Relaxed crystal structures

Ge3SiTe4 (Pmn21), relaxed in r2SCAN+rVV10:
{"group": "Pmn2_1", "cell": {"a": 11.828, "b": 5.929, "c": 5.978}, "sites": [["Ge", "2a", 0, 0.233, 0], ["Ge", "4b", 0.25, 0.2628, 0.4998], ["Si", "2a", 0, 0.7764, 0.4968], ["Te", "2a", 0, 0.244, 0.5379], ["Te", "2a", 0, 0.7507, 0.0476], ["Te", "4b", 0.2465, 0.7504, 0.5385]]}

Tl2GeTe5 (P4/mbm), relaxed in r2SCAN+rVV10:
{"group": "P4/mbm", "cell": {"a": 8.312, "c": 14.965}, "sites": [["Tl", "4e", 0, 0, 0.12], ["Tl", "4e", 0, 0, 0.3764], ["Ge", "4f", 0, 0.5, 0.1191], ["Te", "4f", 0, 0.5, 0.3721], ["Te", "4g", 0.1673, 0.6673, 0], ["Te", "4h", 0.3108, 0.8108, 0.5], ["Te", "8k", 0.3197, 0.8197, 0.2198]]}

SnGe7Te8 (R3m), relaxed in r2SCAN+rVV10:
{"group": "R3m", "cell": {"a": 8.415, "c": 21.837}, "sites": [["Sn", "3a", 0, 0, 0], ["Ge", "3a", 0, 0, 0.4979], ["Ge", "9b", 0.1672, 0.8328, 0.3267], ["Ge", "9b", 0.1662, 0.8338, 0.8279], ["Te", "3a", 0, 0, 0.2611], ["Te", "3a", 0, 0, 0.7614], ["Te", "9b", 0.1619, 0.8381, 0.5923], ["Te", "9b", 0.1685, 0.8315, 0.0964]]}

Sn2Ge3Te5 (R3m), relaxed in r2SCAN+rVV10:
{"group": "R3m", "cell": {"a": 4.281, "c": 54.818}, "sites": [["Sn", "3a", 0, 0, 0], ["Ge", "3a", 0, 0, 0.1935], ["Ge", "3a", 0, 0, 0.4006], ["Ge", "3a", 0, 0, 0.7969], ["Sn", "3a", 0, 0, 0.5945], ["Te", "3a", 0, 0, 0.104], ["Te", "3a", 0, 0, 0.3025], ["Te", "3a", 0, 0, 0.5006], ["Te", "3a", 0, 0, 0.7076], ["Te", "3a", 0, 0, 0.897]]}

Sn3GeTe4 (R3m), relaxed in r2SCAN+rVV10:
{"group": "R3m", "cell": {"a": 8.819, "c": 11.111}, "sites": [["Sn", "9b", 0.1669, 0.8331, 0], ["Ge", "3a", 0, 0, 0.6442], ["Te", "3a", 0, 0, 0.1822], ["Te", "9b", 0.1613, 0.8387, 0.518]]}

Pb2GeTe3 (P3m1), relaxed in r2SCAN+rVV10:
{"group": "P3m1", "cell": {"a": 4.44, "c": 11.038}, "sites": [["Pb", "1a", 0, 0, 0], ["Pb", "1b", "1/3", "2/3", 0.3529], ["Ge", "1c", "2/3", "1/3", 0.6762], ["Te", "1a", 0, 0, 0.5253], ["Te", "1b", "1/3", "2/3", 0.8159], ["Te", "1c", "2/3", "1/3", 0.1707]]}

Pb4GeTe5 (R-3m), relaxed in r2SCAN+rVV10:
{"group": "R-3m", "cell": {"a": 4.501, "c": 55.61}, "sites": [["Pb", "6c", 0, 0, 0.2011], ["Pb", "6c", 0, 0, 0.3966], ["Ge", "3a", 0, 0, 0], ["Te", "3b", 0, 0, 0.5], ["Te", "6c", 0, 0, 0.0978], ["Te", "6c", 0, 0, 0.3048]]}
